Relaxed structures: Fm-3m Au(111) on P63/mmc Sc2O2S(0001)

13 cells of Au(111) on 9 of Sc2O2S(0001), with [4-1-3] along [11-20]; the film is strained by +0.9% and +0.9% in the plane and −1.3% along its normal. The learned potential PET-MAD placed the film on the substrate, for up to three pairs of terminations. DFT then relaxed up to 6 Å on each side of the interface, with the rest of the substrate held and the rest of the film rigid, and the same atoms of each slab alone.

The interface (Au65O54S27Sc54), relaxed in r2SCAN+rVV10:
200
Lattice="10.5821 0 0 -5.2911 9.1644 0 0 0 43.2" pbc="T T F"
O -0.003 2.038 6.97
O 3.525 2.038 6.97
O 7.052 2.038 6.97
O -1.766 5.092 6.97
O 1.761 5.092 6.97
O 5.288 5.092 6.97
O -3.53 8.147 6.97
O -0.003 8.147 6.97
O 3.525 8.147 6.97
Sc 1.76 1.018 7.546
Sc 5.287 1.018 7.546
Sc 8.814 1.018 7.546
Sc -0.004 4.072 7.546
Sc 3.523 4.072 7.546
Sc 7.051 4.072 7.546
Sc -1.768 7.127 7.546
Sc 1.76 7.127 7.546
Sc 5.287 7.127 7.546
S 1.76 3.054 9.33
S 5.287 3.054 9.33
S 8.815 3.054 9.33
S -0.004 6.109 9.33
S 3.523 6.109 9.33
S 7.051 6.109 9.33
S -1.768 9.163 9.33
S 1.76 9.163 9.33
S 5.287 9.163 9.33
Sc 1.76 1.016 11.118
Sc 5.288 1.016 11.118
Sc 8.815 1.016 11.118
Sc -0.003 4.071 11.118
Sc 3.524 4.071 11.118
Sc 7.051 4.071 11.118
Sc -1.767 7.126 11.118
Sc 1.76 7.126 11.118
Sc 5.288 7.126 11.118
O -0.004 2.036 11.633
O 3.523 2.036 11.633
O 7.051 2.036 11.633
O -1.768 5.091 11.633
O 1.76 5.091 11.633
O 5.287 5.091 11.633
O -3.531 8.146 11.633
O -0.004 8.146 11.633
O 3.523 8.146 11.633
O 1.764 1.018 13.264
O 5.291 1.018 13.264
O 8.818 1.018 13.264
O 0 4.073 13.264
O 3.527 4.073 13.264
O 7.055 4.073 13.264
O -1.764 7.128 13.264
O 1.764 7.128 13.264
O 5.291 7.128 13.264
Sc 0 2.036 13.787
Sc 3.527 2.036 13.787
Sc 7.055 2.036 13.787
Sc -1.764 5.091 13.787
Sc 1.764 5.091 13.787
Sc 5.291 5.091 13.787
Sc -3.527 8.146 13.787
Sc 0 8.146 13.787
Sc 3.527 8.146 13.787
S 0 0 15.58
S 3.527 0 15.58
S 7.055 0 15.58
S -1.764 3.055 15.58
S 1.764 3.055 15.58
S 5.291 3.055 15.58
S -3.527 6.11 15.58
S 0 6.11 15.58
S 3.527 6.11 15.58
Sc 0 2.036 17.373
Sc 3.527 2.036 17.373
Sc 7.055 2.036 17.373
Sc -1.764 5.091 17.373
Sc 1.764 5.091 17.373
Sc 5.291 5.091 17.373
Sc -3.527 8.146 17.373
Sc 0 8.146 17.373
Sc 3.527 8.146 17.373
O 1.764 1.018 17.896
O 5.291 1.018 17.896
O 8.818 1.018 17.896
O 0 4.073 17.896
O 3.527 4.073 17.896
O 7.055 4.073 17.896
O -1.764 7.128 17.896
O 1.764 7.128 17.896
O 5.291 7.128 17.896
O 0.001 2.036 19.523
O 3.527 2.037 19.523
O 7.055 2.037 19.524
O -1.764 5.091 19.523
O 1.764 5.092 19.521
O 5.291 5.093 19.523
O -3.528 8.146 19.524
O -0.001 8.146 19.523
O 3.528 8.146 19.523
Sc 1.764 1.019 20.041
Sc 5.291 1.018 20.042
Sc 8.819 1.018 20.041
Sc 0.001 4.073 20.039
Sc 3.527 4.074 20.04
Sc 7.055 4.073 20.042
Sc -1.764 7.127 20.041
Sc 1.763 7.128 20.04
Sc 5.29 7.128 20.041
S -0.003 0.003 21.835
S 3.53 0.001 21.834
S 7.05 -0.001 21.833
S -1.76 3.052 21.833
S 1.767 3.06 21.832
S 5.293 3.059 21.834
S 0 6.104 21.831
S 3.521 6.112 21.832
S 7.055 6.106 21.835
Sc 1.773 1.017 23.621
Sc 5.293 1.022 23.632
Sc 8.815 1.019 23.627
Sc 0 4.065 23.614
Sc 3.535 4.078 23.617
Sc 7.054 4.069 23.632
Sc -1.771 7.122 23.621
Sc 1.754 7.134 23.615
Sc 5.288 7.135 23.621
O 0.024 2.041 24.15
O 7.059 2.036 24.124
O 3.535 2.055 24.14
O -1.751 5.072 24.148
O 5.277 5.11 24.141
O -3.528 8.145 24.128
O -0.012 8.126 24.144
O 3.506 8.149 24.145
O 1.76 5.096 24.172
Au 0.862 2.329 26.746
Au -1.152 4.474 26.748
Au 1.714 5.167 26.704
Au -0.326 7.321 26.745
Au 2.91 0.241 26.79
Au 5.767 0.952 26.796
Au 8.613 1.628 26.797
Au 3.743 3.04 26.758
Au 6.608 3.753 26.796
Au 4.592 5.854 26.753
Au -3.16 6.588 26.787
Au 2.534 7.992 26.757
Au 5.372 8.671 26.794
Au 1.298 0.695 29.127
Au 4.151 1.378 29.133
Au 7 2.093 29.143
Au -0.736 2.827 29.112
Au 2.105 3.506 29.083
Au 4.95 4.189 29.118
Au -2.769 4.919 29.127
Au 0.096 5.628 29.077
Au 2.933 6.304 29.084
Au 5.774 7.014 29.126
Au -1.938 7.729 29.123
Au 0.918 8.427 29.115
Au 3.749 9.143 29.131
Au 7.414 0.431 31.433
Au -0.319 1.136 31.433
Au 2.53 1.841 31.433
Au 5.38 2.546 31.433
Au 8.229 3.251 31.433
Au 0.495 3.956 31.433
Au 3.345 4.661 31.433
Au 6.194 5.366 31.433
Au -1.54 6.071 31.433
Au 1.309 6.776 31.433
Au 4.159 7.481 31.433
Au -3.575 8.186 31.433
Au -0.726 8.891 31.433
Au 2.942 0.195 33.77
Au 5.791 0.9 33.77
Au 8.64 1.605 33.77
Au 0.907 2.309 33.77
Au 3.756 3.014 33.77
Au 6.605 3.719 33.77
Au -1.128 4.424 33.77
Au 1.721 5.129 33.77
Au 4.57 5.834 33.77
Au -3.163 6.539 33.77
Au -0.314 7.244 33.77
Au 2.535 7.949 33.77
Au 5.384 8.654 33.77
Au 1.315 0.666 36.159
Au 4.164 1.371 36.159
Au 7.013 2.076 36.159
Au -0.72 2.781 36.159
Au 2.129 3.486 36.159
Au 4.978 4.191 36.159
Au -2.755 4.896 36.159
Au 0.094 5.601 36.159
Au 2.943 6.306 36.159
Au 5.792 7.01 36.159
Au -1.941 7.715 36.159
Au 0.908 8.42 36.159
Au 3.757 9.125 36.159

The strained slab of Fm-3m Au(111) alone (Au65), relaxed in r2SCAN+rVV10:
65
Lattice="10.5821 0 0 -5.2911 9.1644 0 0 0 23.04" pbc="T T F"
Au 2.93 0.244 6.841
Au 5.78 0.949 6.841
Au 8.629 1.655 6.841
Au 0.895 2.359 6.841
Au 3.744 3.063 6.841
Au 6.593 3.768 6.841
Au -1.139 4.474 6.841
Au 1.709 5.179 6.841
Au 4.557 5.883 6.841
Au -3.176 6.587 6.842
Au -0.327 7.294 6.841
Au 2.523 7.999 6.842
Au 5.373 8.703 6.842
Au 9.031 0.005 9.203
Au 1.298 0.71 9.203
Au 4.147 1.414 9.202
Au 6.996 2.12 9.203
Au -0.737 2.825 9.203
Au 2.112 3.529 9.202
Au 4.961 4.234 9.203
Au -2.772 4.939 9.202
Au 0.077 5.645 9.203
Au 2.926 6.349 9.203
Au 5.775 7.054 9.203
Au -1.959 7.759 9.203
Au 0.891 8.465 9.203
Au 7.406 0.467 11.524
Au -0.327 1.172 11.524
Au 2.522 1.876 11.524
Au 5.371 2.581 11.524
Au 8.22 3.286 11.524
Au 0.487 3.991 11.524
Au 3.336 4.696 11.524
Au 6.185 5.401 11.524
Au -1.548 6.106 11.524
Au 1.301 6.811 11.524
Au 4.15 7.516 11.524
Au -3.583 8.221 11.524
Au -0.734 8.926 11.524
Au 2.934 0.23 13.861
Au 5.783 0.935 13.861
Au 8.632 1.64 13.861
Au 0.899 2.345 13.861
Au 3.748 3.05 13.861
Au 6.597 3.755 13.861
Au -1.137 4.46 13.861
Au 1.713 5.165 13.861
Au 4.562 5.87 13.861
Au -3.171 6.574 13.861
Au -0.322 7.279 13.861
Au 2.527 7.984 13.861
Au 5.376 8.689 13.861
Au 1.306 0.701 16.25
Au 4.155 1.406 16.25
Au 7.004 2.111 16.25
Au -0.729 2.816 16.25
Au 2.12 3.521 16.25
Au 4.969 4.226 16.25
Au -2.764 4.931 16.25
Au 0.085 5.636 16.25
Au 2.934 6.341 16.25
Au 5.783 7.046 16.25
Au -1.95 7.751 16.25
Au 0.899 8.456 16.25
Au 3.748 9.161 16.25
